Relaxed surfaces of Rh2ZnGa (Fm-3m)

Miller indices refer to the conventional cell with roughly a = 6.0 Å. A slab's termination, or an adsorbate's site, needn't be the most stable one. Unless it was free, the lattice is the bulk crystal's, which may come from another functional.

A (110) slab (7 Ga, 14 Rh and 7 Zn atoms), relaxed in r2SCAN:
28
Lattice="4.2252 0 0 0 5.9754 0 0 0 27.0157" pbc="T T F"
Zn 0 0 7.068
Ga 0 2.988 7.153
Rh 2.113 1.499 7.257
Rh 2.113 4.477 7.257
Ga 2.113 0 9.287
Rh 0 1.486 9.29
Zn 2.113 2.988 9.301
Rh 0 4.489 9.29
Zn 0 0 11.399
Rh 2.113 1.492 11.4
Ga 0 2.988 11.381
Rh 2.113 4.483 11.4
Ga 2.113 0 13.508
Rh 0 1.497 13.508
Zn 2.113 2.988 13.508
Rh 0 4.478 13.508
Zn 0 0 15.617
Rh 2.113 1.492 15.616
Ga 0 2.988 15.634
Rh 2.113 4.483 15.616
Ga 2.113 0 17.728
Rh 0 1.486 17.726
Zn 2.113 2.988 17.715
Rh 0 4.489 17.726
Rh 2.113 1.499 19.759
Rh 2.113 4.477 19.759
Zn 0 0 19.948
Ga 0 2.988 19.863

A (331) slab (16 Ga, 32 Rh and 16 Zn atoms), relaxed in r2SCAN:
64
Lattice="8.4504 0 0 2.1126 9.2087 0 0 0 25.3067" pbc="T T F"
Zn 2.113 9.169 7.252
Rh 4.153 7.704 7.645
Rh 8.526 7.698 7.643
Ga 2.117 6.256 7.876
Ga 6.336 6.339 7.873
Rh 4.243 4.853 8.312
Rh 8.438 4.854 8.3
Zn 2.098 3.375 8.43
Zn 6.355 3.364 8.413
Rh 8.453 1.903 8.909
Rh 4.224 1.983 8.955
Ga 2.147 0.501 9.163
Ga 6.302 0.499 9.151
Rh 6.337 8.27 9.539
Rh 2.113 8.248 9.648
Zn 4.233 6.795 9.959
Zn 8.443 6.792 9.956
Rh 2.112 5.318 10.279
Rh 6.34 5.312 10.276
Ga 4.225 3.874 10.613
Ga 8.451 3.862 10.598
Rh 2.105 2.422 10.936
Rh 6.346 2.423 10.923
Zn 4.223 0.961 11.278
Zn 8.453 0.974 11.296
Rh 4.225 8.741 11.635
Rh 8.45 8.743 11.622
Ga 6.339 7.275 11.939
Ga 2.112 7.261 11.985
Rh 4.227 5.816 12.324
Rh 8.449 5.81 12.317
Zn 2.113 4.362 12.655
Zn 6.337 4.362 12.651
Rh 4.224 2.908 12.983
Rh 8.452 2.914 12.989
Ga 6.339 1.463 13.322
Ga 2.111 1.449 13.367
Rh 2.113 9.189 13.685
Rh 6.338 9.191 13.672
Zn 4.227 7.763 14.029
Zn 8.448 7.75 14.011
Rh 2.105 6.301 14.383
Rh 6.345 6.302 14.37
Ga 4.225 4.85 14.693
Ga 8.45 4.862 14.709
Rh 2.11 3.412 15.031
Rh 6.339 3.406 15.028
Zn 4.217 1.929 15.348
Zn 8.458 1.932 15.351
Rh 6.338 0.476 15.659
Rh 2.113 0.454 15.767
Ga 6.303 8.223 16.143
Ga 2.148 8.225 16.156
Rh 4.227 6.741 16.352
Rh 8.448 6.821 16.398
Zn 6.352 5.349 16.877
Zn 2.096 5.36 16.893
Rh 4.208 3.871 16.995
Rh 8.463 3.87 17.007
Ga 2.115 2.385 17.434
Ga 6.333 2.468 17.43
Rh 4.297 1.02 17.662
Rh 8.375 1.026 17.663
Zn 8.45 8.764 18.054

A (111) slab (10 Ga, 20 Rh and 10 Zn atoms), relaxed in r2SCAN:
40
Lattice="4.2252 0 0 0 7.3183 0 0 0 31.5894" pbc="T T F"
Zn 0 7.297 7.253
Rh 0 2.357 8.141
Rh 2.113 6.163 8.138
Ga 0 4.831 8.802
Ga 2.113 1.252 8.878
Rh 2.113 3.683 9.716
Rh 0 7.296 9.815
Zn 0 2.447 10.631
Zn 2.113 6.089 10.649
Rh 2.113 1.22 11.487
Rh 0 4.876 11.483
Ga 2.113 3.661 12.313
Ga 0 7.316 12.355
Rh 0 2.439 13.208
Rh 2.113 6.099 13.219
Zn 2.113 1.222 14.076
Zn 0 4.876 14.066
Rh 2.113 3.66 14.924
Rh 0 7.317 14.935
Ga 0 2.439 15.795
Ga 2.113 6.099 15.795
Rh 2.113 1.218 16.665
Rh 0 4.881 16.654
Zn 0 0.003 17.524
Zn 2.113 3.657 17.514
Rh 0 2.44 18.382
Rh 2.113 6.098 18.371
Ga 0 4.882 19.234
Ga 2.113 1.218 19.276
Rh 0 0.003 20.106
Rh 2.113 3.659 20.103
Zn 2.113 6.109 20.94
Zn 0 2.432 20.959
Rh 0 4.901 21.775
Rh 2.113 1.196 21.873
Ga 2.113 3.626 22.712
Ga 0 0.048 22.788
Rh 0 2.521 23.448
Rh 2.113 6.034 23.451
Zn 0 4.9 24.336

A (210) slab (16 Ga, 32 Rh and 16 Zn atoms), relaxed in r2SCAN:
64
Lattice="5.9754 0 0 0 13.3613 0 0 0 25.0291" pbc="T T F"
Zn 0 3.824 7.22
Ga 2.988 3.758 7.336
Rh 1.48 1.936 7.991
Rh 4.495 1.936 7.991
Rh 1.497 8.674 8.016
Rh 4.478 8.674 8.016
Zn 2.988 6.682 8.358
Zn 0 13.261 8.405
Ga 0 6.74 8.477
Ga 2.988 13.311 8.503
Rh 1.482 4.748 9.086
Rh 4.493 4.748 9.086
Rh 1.504 11.381 9.189
Rh 4.471 11.381 9.189
Ga 0 2.687 9.895
Zn 2.988 2.695 9.901
Zn 0 9.403 9.869
Ga 2.988 9.397 9.857
Rh 1.488 0.658 10.539
Rh 4.487 0.658 10.539
Rh 1.504 7.342 10.51
Rh 4.471 7.342 10.51
Zn 0 5.339 11.144
Ga 2.988 5.335 11.135
Ga 0 12.011 11.144
Zn 2.988 12.016 11.162
Rh 1.491 3.352 11.871
Rh 4.484 3.352 11.871
Rh 1.498 10.021 11.873
Rh 4.477 10.021 11.873
Zn 0 1.339 12.522
Ga 2.988 1.338 12.523
Ga 0 8.014 12.506
Zn 2.988 8.014 12.507
Rh 1.497 6.001 13.158
Rh 4.479 6.001 13.158
Rh 1.489 12.693 13.156
Rh 4.486 12.693 13.156
Ga 0 4.018 13.894
Zn 2.988 4.014 13.885
Zn 0 10.698 13.867
Ga 2.988 10.703 13.885
Rh 1.483 2.011 14.519
Rh 4.492 2.011 14.519
Rh 1.5 8.695 14.491
Rh 4.476 8.695 14.491
Zn 0 6.658 15.128
Ga 2.988 6.666 15.134
Ga 0 13.317 15.172
Zn 2.988 13.311 15.16
Rh 1.483 11.333 15.84
Rh 4.492 11.333 15.84
Rh 1.505 4.605 15.943
Rh 4.47 4.605 15.943
Ga 0 9.403 16.526
Ga 2.988 2.613 16.552
Zn 2.988 9.453 16.624
Zn 0 2.671 16.672
Rh 1.49 0.679 17.013
Rh 4.485 0.679 17.013
Rh 1.507 7.417 17.038
Rh 4.468 7.417 17.038
Ga 0 5.595 17.693
Zn 2.988 5.529 17.809
